Relaxed surfaces of TlHg3Cd3GeAs3Se12 (R3)

Miller indices refer to the conventional cell with roughly a = 15.5 Å, c = 9.5 Å. A slab's termination, or an adsorbate's site, needn't be the most stable one. Unless it was free, the lattice is the bulk crystal's, which may come from another functional.

A (10-11) slab (6 As, 6 Cd, 2 Ge, 6 Hg, 24 Se and 2 Tl atoms), relaxed in r2SCAN+rVV10 with the first 18 atoms held:
46
Lattice="9.4871 0 0 -3.1612 8.9449 0 0 0 28.4063" pbc="T T F"
As 4.802 0.009 11.487
Se 3.503 2.044 11.528
Se 0.752 3.955 11.454
As -1.585 4.533 11.49
Tl 5.99 8.469 12.334
Se 7.438 2.921 13.237
Se 4.239 5.886 13.212
Se 0.276 7.929 13.203
Hg 1.613 5.6 13.378
Cd 4.812 3.328 13.458
Se 7.299 0.019 14.948
Se -2.414 6.996 15.01
As 1.57 2.227 15.322
Hg -1.54 4.519 15.341
Cd 1.534 8.906 15.342
Ge 4.649 6.574 15.615
Se 3.921 2.464 15.817
Se 1.094 4.537 15.805
Se 1.079 4.561 7.165
Se 7.463 0.025 7.293
Se 3.938 2.595 7.25
As 4.71 6.626 7.383
Se -2.44 7.004 7.374
Cd -1.4 4.769 7.938
Hg 5.06 0.295 7.955
Ge 1.693 2.432 8.161
Cd 4.741 3.525 9.643
Hg 1.722 5.683 9.59
Se 7.353 2.971 9.704
Se 0.332 7.984 9.679
Se 4.322 6.143 9.791
Hg 7.782 1.163 17.291
Se 6.598 3.542 17.416
Cd -1.555 7.846 17.354
Se 1.066 7.436 17.484
Se 1.021 1.517 17.565
As 7.863 4.467 19.298
Se 6.648 6.561 19.325
Se 4.018 8.473 19.291
Tl 3.317 3.028 19.37
As 1.655 8.902 19.373
Hg 8.37 1.531 20.766
Cd -1.256 8.034 20.818
Se 6.591 3.416 20.982
Se 1.229 7.402 21.112
Se 1.312 1.49 21.377

A (11-20) slab (6 As, 6 Cd, 2 Ge, 6 Hg, 24 Se and 2 Tl atoms), relaxed in r2SCAN+rVV10 with the first 21 atoms held:
46
Lattice="9.4906 0 0 3.1635 8.9441 0 0 0 30.1386" pbc="T T F"
Se 3.527 1.074 11.541
Se 10.537 5.978 11.498
Se 7.373 3.024 11.596
Se 6.691 6.904 13.214
Tl 1.009 0 13.276
Ge 5.028 0 13.276
As 11.029 4.426 13.28
Se 3.878 5.045 13.31
Se 7.329 2.958 14.946
Se 10.492 6.019 15.003
Se 3.527 0.966 15.074
Hg 4.673 3.346 15.239
Hg 7.837 5.571 15.193
Se 0.715 1.978 16.636
Se 10.537 8.887 16.735
Hg 11 4.499 17.143
As 4.702 6.728 17.107
As 7.865 2.263 17.187
Cd 7.907 8.872 17.166
Se 4.165 4.439 17.626
Se 7.042 6.392 17.629
Hg 11.478 6.717 7.231
Se 4.237 7.743 7.278
Se 9.568 5.221 7.405
Se 7.006 6.482 8.885
Se 4.156 4.43 8.963
As 8.058 2.234 9.366
Cd 1.5 4.225 9.36
As 4.64 6.787 9.421
Se 10.6 8.881 9.461
Hg 8.098 8.698 9.749
Se 0.783 1.799 10.042
Cd 7.913 5.561 11.2
Cd 4.785 3.419 11.293
Cd 1.579 1.08 18.925
Cd 11.098 7.915 19.134
Se 9.8 5.567 19.343
Se 4.194 1.453 19.357
Se 4.218 7.479 19.379
Tl 6.619 3.619 19.86
Ge 2.071 4.392 20.467
As 8.152 8.577 20.857
Se 9.942 2.553 20.986
Se 7.162 0.488 21.132
Hg 2.162 1.247 22.2
Se 4.182 0.217 23.072

A (02-21) slab (6 As, 6 Cd, 2 Ge, 6 Hg, 24 Se and 2 Tl atoms), relaxed in r2SCAN+rVV10 with the first 17 atoms held:
46
Lattice="10.9558 0 0 0.0031 10.9558 0 0 0 25.3802" pbc="T T F"
Se 4.279 4.325 10.839
Se 6.729 6.639 10.944
Se 7.268 1.203 11.545
Se 9.804 3.599 11.518
Se 1.145 7.295 11.5
Se 3.602 9.755 11.565
Cd 5.463 2.8 12.678
Cd 8.279 5.438 12.702
Hg 2.68 5.455 12.685
Hg 5.448 8.156 12.694
Tl 0.586 0.585 13.303
Se 3.705 1.25 13.88
Se 9.785 7.268 13.921
Se 7.299 9.738 13.861
Se 1.163 3.705 13.968
Se 6.683 4.306 14.507
Se 4.262 6.622 14.535
Hg 10.828 2.828 8.086
Se 9.078 6.458 8.186
Cd 10.859 8.181 8.222
Se 4.413 1.786 8.31
Se 1.845 4.302 8.286
Tl 5.293 6.326 8.28
Se 6.487 9.146 8.291
Se 8.888 1.395 8.4
Se 1.871 9.627 8.478
As 2.872 2.636 9.819
Ge 8.179 8.373 9.841
Cd 5.448 10.921 9.91
As 7.932 2.925 10.026
Hg 10.832 5.51 10.016
As 2.919 8.087 9.996
Hg 5.432 10.899 15.327
As 8.007 7.911 15.38
As 2.64 8.079 15.527
As 8.329 2.912 15.597
Cd 10.928 5.465 15.617
Ge 2.752 2.874 15.672
Se 0.773 1.431 16.448
Se 9.548 8.899 16.975
Se 6.637 1.85 17.079
Se 1.722 6.694 17.144
Se 4.31 9.12 17.09
Cd 2.39 10.713 17.139
Se 9.088 4.451 17.162
Hg 8.153 10.868 17.269

A (01-12) slab (9 As, 9 Cd, 3 Ge, 9 Hg, 36 Se and 3 Tl atoms), relaxed in r2SCAN+rVV10 with the first 26 atoms held:
69
Lattice="9.4871 0 0 0 15.4916 0 0 0 27.6081" pbc="T T F"
Se 0.276 7.712 11.461
As 7.902 3.915 11.676
As 7.896 11.581 11.674
Se 0.752 3.396 11.933
Se 0.76 12.033 11.983
Se 4.239 5.948 12.49
Se 4.137 9.481 12.454
Hg 1.613 5.783 12.777
Cd 1.534 9.628 12.823
Se 3.478 13.765 12.897
Se 3.503 1.779 12.953
Se 7.073 7.808 13.492
Hg 4.742 11.625 13.884
As 4.802 15.488 13.935
Se 7.438 3.393 13.994
Cd 4.812 3.856 13.983
Se 7.384 12.132 13.975
Ge 4.649 7.746 14.227
Tl 9.151 0 14.911
Hg 7.947 5.829 15.017
Cd 7.886 9.753 15.07
Se 1.094 6.076 15.41
Se 1.017 9.426 15.43
Se 3.437 15.458 15.934
As 1.57 3.835 16.147
As 1.576 11.661 16.15
Se 6.094 2.15 6.351
Se 6.147 13.594 6.36
As 3.93 2.109 7.154
As 3.983 13.571 7.167
Se 0.656 1.75 7.765
Se 0.754 13.69 7.834
Cd 7.656 1.997 8.336
Se 9.383 6.012 8.336
Hg 7.707 13.613 8.341
Se 9.442 9.559 8.42
Se 3.869 0.096 8.766
Se 4.034 11.756 8.79
Se 3.946 3.816 8.874
As 1.267 7.749 9.218
Hg 1.181 3.95 9.259
Cd 1.331 11.579 9.365
Ge 1.242 0.029 9.458
Tl 6.953 7.803 10.268
Cd 4.722 2.212 10.74
Hg 4.778 13.191 10.789
Se 7.284 1.684 10.906
Se 7.343 13.833 10.938
Se 3.92 11.183 16.349
Se 3.908 4.242 16.457
Se 7.233 1.647 16.943
Se 7.336 13.799 16.911
Se 6.545 6.034 17.302
Se 6.605 9.641 17.378
Cd 4.633 1.844 17.542
Hg 4.735 13.558 17.55
Hg 7.951 3.928 17.841
Tl 3.793 8.046 17.821
Cd 8.183 11.598 17.981
Se 0.671 0.218 18.191
Se 0.96 4.488 18.437
Se 1.174 11.314 18.478
As 7.489 7.787 18.825
Ge 7.688 15.459 18.786
Cd 1.964 2.257 19.35
Hg 2.324 14.226 19.388
Se 4.362 13.031 20.037
Se 4.271 1.693 20.055
Se 5.772 7.777 20.278
